Relaxed surfaces of La6WO12 (R-3)

Miller indices refer to the conventional cell with roughly a = 10.3 Å, c = 9.9 Å. A slab's termination, or an adsorbate's site, needn't be the most stable one. Unless it was free, the lattice is the bulk crystal's, which may come from another functional.

A (21-31) slab (24 La, 48 O and 4 W atoms), relaxed in r2SCAN:
76
Lattice="6.8092 0 0 -2.9659 14.0038 0 0 0 27.8324" pbc="T T F"
O 3.778 2.067 8.1
O 0.254 0.203 8.204
O 0.53 11.918 8.234
O 0.212 4.004 8.388
O -0.156 8.302 8.708
La 1.59 2.071 8.811
La 1.764 13.994 8.756
O 4.421 9.805 8.854
La 1.778 10.23 8.954
La 1.167 5.919 9.126
La -1.67 12.36 9.117
O 3.194 7.545 9.16
La 4.923 3.705 9.297
W 4.96 8.125 9.448
O 5.479 6.25 9.749
O 2.679 4.17 9.818
O 2.801 12.129 9.863
O 2.57 0.216 10.025
O 5.557 1.643 10.568
O 5.01 8.466 11.231
O 1.439 10.012 11.203
O 1.278 6.086 11.408
O -1.72 12.028 11.525
O 5.264 3.944 11.88
O 0.847 2.532 12.089
La 2.728 4.211 12.189
La 2.468 8.096 12.161
La 2.807 11.908 12.22
La 2.173 0.093 12.325
W 5.854 2.086 12.372
La -0.876 6.299 12.369
La -0.626 10.284 12.612
O 6.352 0.309 12.827
O 3.902 1.856 12.799
O 3.662 6.328 13.083
O 0.667 12.236 13.099
O 0.44 8.199 13.291
O 3.675 9.853 13.504
O 5.989 2.499 14.328
O 2.414 4.153 14.541
O 2.187 0.116 14.734
O -0.807 6.025 14.749
O -1.048 10.496 15.033
O 3.312 12.044 15.006
La 3.481 2.069 15.221
La 3.73 6.053 15.463
W 3.81 10.267 15.46
La 0.682 12.259 15.507
La 0.047 0.445 15.612
La 0.127 8.141 15.643
La 0.386 4.256 15.672
O 2.008 9.82 15.744
O 4.4 8.408 15.953
O 4.575 0.325 16.307
O 1.577 6.266 16.424
O 1.416 2.34 16.629
O 4.654 3.886 16.602
O 4.107 10.71 17.264
O 0.284 12.136 17.807
O 0.054 0.223 17.969
O 0.176 8.183 18.014
O 4.185 6.103 18.084
W 4.704 4.228 18.385
La 4.741 8.648 18.536
O -0.339 4.807 18.672
La 1.688 6.433 18.707
La 1.559 13.996 18.715
La 1.077 2.123 18.879
O 5.242 2.547 18.978
La 1.265 10.281 19.021
O 3.01 4.05 19.124
La -1.875 12.362 19.077
O 2.642 8.348 19.445
O 2.324 0.434 19.598
O 2.6 12.149 19.629
O -0.923 10.286 19.732

A (0001) slab (24 La, 48 O and 4 W atoms), relaxed in r2SCAN:
76
Lattice="10.3051 0 0 5.1526 8.9245 0 0 0 27.6874" pbc="T T F"
O 8.696 0.375 7.975
O 1.129 1.206 7.975
O 5.632 7.344 7.975
O 8.996 4.326 8.257
O 12.365 5.628 8.257
O 9.554 7.895 8.257
La 11.143 3.694 8.727
La 7.932 6.352 8.727
La 11.839 7.804 8.727
W 0 0 8.839
La 3.511 0.994 9.124
La 7.688 2.544 9.124
La 4.258 5.387 9.124
O 5.95 1.002 9.516
O 3.045 3.271 9.516
O 6.462 4.652 9.516
O 9.814 1.617 10.024
O 14.303 7.691 10.024
O 6.799 8.541 10.024
O 10.842 4.396 11.117
O 8.691 6.261 11.117
O 11.382 7.192 11.117
O 3.796 1.252 11.46
O 7.323 2.662 11.46
O 4.339 5.011 11.46
La 5.996 0.704 11.986
La 2.765 3.38 11.986
La 6.697 4.84 11.986
W 10.305 5.95 12.198
La 9.506 2.284 12.362
La 13.88 7.09 12.362
La 7.53 8.475 12.362
O 8.138 0.356 12.895
O 1.392 1.699 12.895
O 5.928 6.87 12.895
O 9.206 4.752 13.241
O 11.892 5.597 13.241
O 9.817 7.5 13.241
O 5.641 1.424 14.446
O 3.566 3.327 14.446
O 6.251 4.173 14.446
O 9.53 2.055 14.792
O 14.066 7.226 14.792
O 7.32 8.568 14.792
La 7.928 0.449 15.325
La 1.578 1.834 15.325
La 5.952 6.641 15.325
W 5.153 2.975 15.49
La 8.761 4.084 15.702
La 12.693 5.545 15.702
La 9.462 8.22 15.702
O 11.119 3.914 16.228
O 8.135 6.263 16.228
O 11.661 7.672 16.228
O 4.075 1.733 16.57
O 6.767 2.663 16.57
O 4.615 4.529 16.57
O 8.659 0.383 17.663
O 1.155 1.234 17.663
O 5.643 7.307 17.663
O 8.995 4.272 18.171
O 12.413 5.654 18.171
O 9.508 7.923 18.171
La 11.2 3.538 18.563
La 7.769 6.381 18.563
La 11.946 7.93 18.563
W 0 0 18.848
La 3.618 1.121 18.96
La 7.525 2.573 18.96
La 4.314 5.231 18.96
O 5.904 1.03 19.43
O 3.092 3.297 19.43
O 6.462 4.598 19.43
O 9.825 1.581 19.712
O 14.329 7.719 19.712
O 6.761 8.55 19.712

A (11-20) slab (12 La, 24 O and 2 W atoms), relaxed in r2SCAN:
38
Lattice="6.8092 0 0 -1.9773 8.6809 0 0 0 25.5789" pbc="T T F"
O 2.478 3.239 7.979
La 3.459 5.351 7.965
O 1.526 5.81 8.795
La 0.371 3.709 8.903
O 4.397 7.306 9.129
O 4.85 4.115 9.176
O 6.286 1.466 9.259
La 3.825 1.815 9.371
O 1.806 0.264 9.843
W -1.936 8.634 10.309
O 2.835 8.633 10.834
O 0.223 4.485 11.006
La 1.172 6.813 10.992
O 3.435 2.676 11.402
O -1.287 7.188 11.519
La 4.769 4.809 11.752
O 0.141 1.013 12.009
O 2.602 5.347 12.348
La 1.31 3.228 12.648
La 4.511 1.112 12.931
O 1.242 7.675 13.231
O 5.679 3.328 13.57
La -0.926 8.212 13.827
O 5.13 5.834 14.06
O 2.386 1.665 14.177
La 2.671 6.209 14.587
O 3.62 8.536 14.573
O 1.008 4.388 14.744
W 5.779 4.388 15.27
O 4.015 4.077 15.736
La 1.995 2.526 16.207
O -0.465 2.875 16.319
O 0.97 0.226 16.403
O -0.554 5.715 16.45
La 5.45 0.632 16.676
O 2.318 7.211 16.784
O 3.343 1.101 17.6
La 0.384 7.671 17.614

A (10-10) slab (24 La, 48 O and 4 W atoms), relaxed in r2SCAN:
76
Lattice="9.9351 0 0 0 10.3051 0 0 0 27.3903" pbc="T T F"
O 6.955 4.25 7.891
O 3.942 1.627 8.068
La 6.128 1.704 8.065
O 0.893 9.71 8.228
O 5.637 9.702 8.222
La 3.279 9.655 8.605
La 0.262 7.602 8.814
O 2.553 7.491 8.935
O 7.769 6.573 9.065
W 6.73 5.079 9.465
O 0.857 3.013 9.622
O 7.348 0.912 9.84
La 9.836 0.881 9.803
La 3.144 2.752 9.884
O 5.579 3.444 9.875
La 6.716 8.77 10.031
O 5.407 6.188 10.138
O 9.152 8.933 10.414
O 2.26 0.535 10.67
O 7.73 4.565 10.924
O 0.706 6.541 10.897
O 4.351 9.232 11.003
La 3.12 6.784 11.054
O 2.625 4.46 11.353
La 0.247 4.286 11.466
La 6.774 2.296 11.766
O 4.35 1.604 11.919
O 9.203 2.105 11.852
W 3.292 10.279 12.258
O 7.18 8.192 12.384
La 9.675 7.956 12.514
O 2.183 8.747 12.531
La 6.473 6.015 13.019
O 4.102 6.024 13.168
O 2.258 1.108 13.442
La 3.527 3.643 13.381
O 5.95 3.804 13.447
O 8.901 5.72 13.614
O 4.345 9.738 13.776
O 7.297 1.349 13.943
O 1.054 4.045 13.948
La 9.719 1.509 14.009
O 9.145 9.434 14.222
La 6.773 9.442 14.371
O 1.129 6.71 14.859
La 3.572 7.502 14.876
O 6.067 7.265 15.006
W 0.02 5.179 15.132
O 4.044 3.047 15.538
O 8.896 3.549 15.471
La 6.473 2.856 15.624
La 3.065 0.867 15.924
O 0.686 0.693 16.037
La 0.192 8.673 16.336
O 8.895 6.225 16.387
O 5.517 0.587 16.466
O 2.606 8.917 16.493
O 1.052 4.618 16.72
O 4.095 6.525 16.977
O 7.84 9.27 17.252
La 6.531 6.688 17.359
O 7.667 1.709 17.515
La 0.168 2.4 17.507
O 5.899 4.241 17.55
La 3.411 4.272 17.587
O 2.455 2.139 17.768
W 6.516 0.073 17.925
O 5.478 8.884 18.326
O 0.759 7.966 18.455
La 3.049 7.856 18.576
La 0.033 5.803 18.785
O 2.418 5.748 19.162
O 7.61 5.756 19.168
La 7.119 3.449 19.325
O 9.305 3.526 19.322
O 6.291 0.903 19.499

A (23-52) slab (36 La, 72 O and 6 W atoms), relaxed in r2SCAN:
114
Lattice="12.3516 0 0 5.9339 13.0265 0 0 0 28.5931" pbc="T T F"
O 12.62 9.593 7.872
O 12.461 5.283 8.738
La 13.212 7.734 8.661
O 9.122 9.235 8.923
O 6.485 12.58 9.111
La 11.087 10.538 9.218
La 2.344 0.759 9.315
O 13.362 2.744 9.288
O 10.734 2.661 9.589
O 7.906 5.647 9.729
W 12.071 3.91 9.841
La 7.177 10.248 9.78
O 12.629 12.967 9.838
O 5.517 8.516 9.851
O 11.531 8.358 10.074
La 9.442 7.289 10.153
O 9.183 11.827 10.165
La 10.907 0.021 10.352
O 4.139 4.732 10.534
La 5.865 6.263 10.639
La 8.648 3.636 10.682
O 10.623 5.035 10.668
O 14.259 7.953 10.674
O 14.823 11.574 10.95
La 16.198 9.359 11.223
O 5.472 11.1 11.258
O 8.651 1.154 11.383
O 2.981 1.366 11.421
W 13.352 12.661 11.435
O 12.883 4.049 11.52
O 12.157 11.086 11.613
La 14.808 5.806 11.743
O 8.04 8.753 11.657
La 4.759 2.882 11.913
O 6.625 4.2 11.87
O 11.714 0.706 12.31
O 4.313 7.166 12.277
La 12.24 8.714 12.303
O 5.932 0.664 12.359
La 9.881 12.232 12.484
O 10.078 7.314 12.649
O 9.228 3.815 12.897
La 1.297 2.029 13.037
La 11.198 5.1 13.116
O 13.101 6.643 13.15
O 3.047 3.977 13.316
O 9.942 9.872 13.313
W 8.622 8.387 13.401
O 16.557 9.862 13.515
O 13.996 12.555 13.488
O 7.536 6.866 13.596
La 5.881 11.584 13.621
La 9.822 1.477 13.659
O 7.855 12.852 13.721
O 11.757 2.946 14.157
La 7.264 4.412 14.173
O 7.192 9.437 14.191
O 5.16 2.792 14.402
La 5.087 7.817 14.42
O 12.947 9.282 14.436
La 14.881 10.751 14.935
O 10.43 12.403 14.872
La 6.47 0.645 14.972
O 4.815 5.362 14.997
O 8.146 2.367 15.078
O 16.641 12.7 15.105
W 3.729 3.841 15.192
O 2.41 2.356 15.28
O 9.304 8.251 15.278
O 11.602 5.585 15.443
La 13.505 7.129 15.477
La 11.055 10.199 15.556
O 15.475 8.414 15.696
O 2.274 4.914 15.944
La 8.404 13.023 16.109
O 6.419 11.565 16.234
La 12.463 3.514 16.29
O 8.039 5.062 16.316
O 12.989 11.522 16.283
O 5.726 8.028 16.724
La 7.592 9.346 16.68
La 9.895 6.422 16.85
O 4.311 3.475 16.936
O 12.546 1.142 16.98
O 11.82 8.179 17.074
O 9.37 10.862 17.172
O 16.052 11.075 17.21
W 17.285 12.594 17.159
O 6.88 1.129 17.335
La 8.505 2.87 17.37
O 9.88 0.655 17.643
O 10.444 4.275 17.919
O 14.08 7.193 17.925
La 16.055 8.593 17.911
La 6.486 5.965 17.954
O 8.213 7.496 18.059
La 13.796 12.208 18.241
O 3.169 0.402 18.428
La 2.91 4.939 18.44
O 13.172 3.87 18.519
O 6.834 3.712 18.742
La 5.175 1.981 18.814
W 12.632 8.319 18.752
O 5.657 12.288 18.755
O 4.446 6.582 18.864
O 13.969 9.567 19.004
O 11.341 9.484 19.305
La 10.007 11.469 19.278
La 1.264 1.69 19.375
O 11.801 12.675 19.482
O 3.229 2.993 19.67
La 11.492 4.494 19.932
O 12.242 6.946 19.855
O 12.083 2.635 20.721

A (3-1-21) slab (24 La, 48 O and 4 W atoms), relaxed in r2SCAN:
76
Lattice="6.8092 0 0 2.9659 14.0038 0 0 0 28.6449" pbc="T T F"
La 5.767 10.076 7.938
O 7.836 10.838 8.325
La 1.371 0.01 8.571
O 6.682 8.191 8.582
O 5.944 4.628 8.678
O 7.119 2.117 8.87
O 3.296 0.651 9.223
O 5.354 11.961 9.224
La 1.908 8.805 9.544
O 4.233 9.355 9.515
O 2.982 6.762 9.666
W 6.901 3.672 9.826
La 5.214 6.918 9.909
La 7.593 12.666 9.877
O 1.905 3.842 10.124
O 3.088 13.318 10.279
O 6.758 5.307 11.021
La 3.529 2.196 11.051
O 5.94 2.813 11.174
O 8.434 10.769 11.219
La 4.091 11.143 11.201
La 2.276 5.783 11.705
O 4.572 0.132 11.785
O 8.109 8.181 11.883
O 4.475 6.747 12.219
O 6.05 10.018 12.294
La 6.812 0.638 12.425
O 3.537 3.911 12.716
O 2.144 1.462 12.771
W 7.811 9.775 12.847
O 4.325 12.706 12.917
La 5.698 4.76 13.086
O 2.954 9.872 13.296
O 1.189 5.147 13.739
La 6.451 13.605 13.782
O 7.709 11.39 13.995
La 4.695 8.245 14.074
O 6.377 2.555 14.247
O 7.242 8.82 14.398
La 2.114 3.13 14.571
O 8.875 13.989 14.65
O 5.62 6.229 14.906
La 3.324 11.774 14.863
O 3.855 1.503 15.349
La 7.921 6.615 15.559
O 5.45 12.673 15.728
W 5.807 1.6 15.798
O 3.272 7.464 15.929
O 4.665 9.913 15.874
La 6.806 10.737 16.22
O 0.759 1.357 16.351
O 2.335 4.628 16.426
O 5.51 3.194 16.762
La 4.533 5.592 16.94
O 9.047 11.243 16.86
La 2.718 0.232 17.444
O 5.184 0.606 17.426
O 7.679 8.562 17.471
O 6.86 6.068 17.623
La 3.28 9.179 17.594
O 6.687 12.061 18.366
O 4.905 7.533 18.521
La 1.596 4.457 18.736
W 6.717 7.703 18.819
La 8.991 12.713 18.768
O 3.828 4.613 18.979
O 2.576 2.02 19.13
La 4.901 2.57 19.1
O 3.514 10.724 19.422
O 4.421 13.417 19.421
O 6.499 9.258 19.775
O 7.674 6.747 19.967
O 6.937 3.184 20.063
La 5.438 11.365 20.074
O 5.783 0.537 20.32
La 1.042 1.299 20.707
